Relaxed crystal structures

CoGe (P63/mcm), relaxed in r2SCAN:
{"group": "P6_3/mcm", "cell": {"a": 4.935, "c": 7.675}, "sites": [["Co", "6g", 0.4759, 0, 0.25], ["Ge", "2a", 0, 0, 0.25], ["Ge", "4d", "1/3", "2/3", 0]]}

MgCo6Ge6 (P-62m), relaxed in r2SCAN:
{"group": "P-62m", "cell": {"a": 5.023, "c": 7.612}, "sites": [["Mg", "1a", 0, 0, 0], ["Co", "6i", 0.4746, 0, 0.2498], ["Ge", "2e", 0, 0, 0.3375], ["Ge", "2c", "1/3", "2/3", 0], ["Ge", "2d", "1/3", "2/3", 0.5]]}

Co9SnGe8 (P-6m2), relaxed in r2SCAN:
{"group": "P-6m2", "cell": {"a": 8.66, "c": 3.813}, "sites": [["Sn", "1a", 0, 0, 0], ["Ge", "1c", "1/3", "2/3", 0], ["Ge", "1e", "2/3", "1/3", 0], ["Co", "3j", 0.1671, 0.8329, 0], ["Co", "3j", 0.493, 0.507, 0], ["Co", "3j", 0.8234, 0.1766, 0], ["Ge", "6m", 0.3345, 0.0005, 0.5]]}

Co3Ge2Sb (P6/mmm), relaxed in r2SCAN:
{"group": "P6/mmm", "cell": {"a": 5.113, "c": 3.785}, "sites": [["Co", "3f", 0.5, 0, 0], ["Ge", "2d", "1/3", "2/3", 0.5], ["Sb", "1a", 0, 0, 0]]}

Cu3Ge (P63cm), relaxed in r2SCAN:
{"group": "P6_3cm", "cell": {"a": 6.963, "c": 7.362}, "sites": [["Cu", "2a", 0, 0, 0.3213], ["Cu", "4b", "1/3", "2/3", 0.0967], ["Cu", "6c", 0.289, 0, 0.0582], ["Cu", "6c", 0.359, 0, 0.3927], ["Ge", "6c", 0.3392, 0, 0.7281]]}

Co3SnGe2 (Pnma), relaxed in r2SCAN:
{"group": "Pnma", "cell": {"a": 5.593, "b": 9.795, "c": 6.268}, "sites": [["Co", "4c", 0.0089, 0.25, 0.2079], ["Co", "8d", 0.0004, 0.563, 0.1979], ["Sn", "4c", 0.2029, 0.25, 0.5812], ["Ge", "8d", 0.1985, 0.5873, 0.5637]]}

Co3SnGe2 (P-62m), relaxed in r2SCAN:
{"group": "P-62m", "cell": {"a": 5.028, "c": 8.027}, "sites": [["Co", "6i", 0.4649, 0, 0.2322], ["Ge", "2e", 0, 0, 0.2344], ["Ge", "2c", "1/3", "2/3", 0], ["Sn", "2d", "1/3", "2/3", 0.5]]}
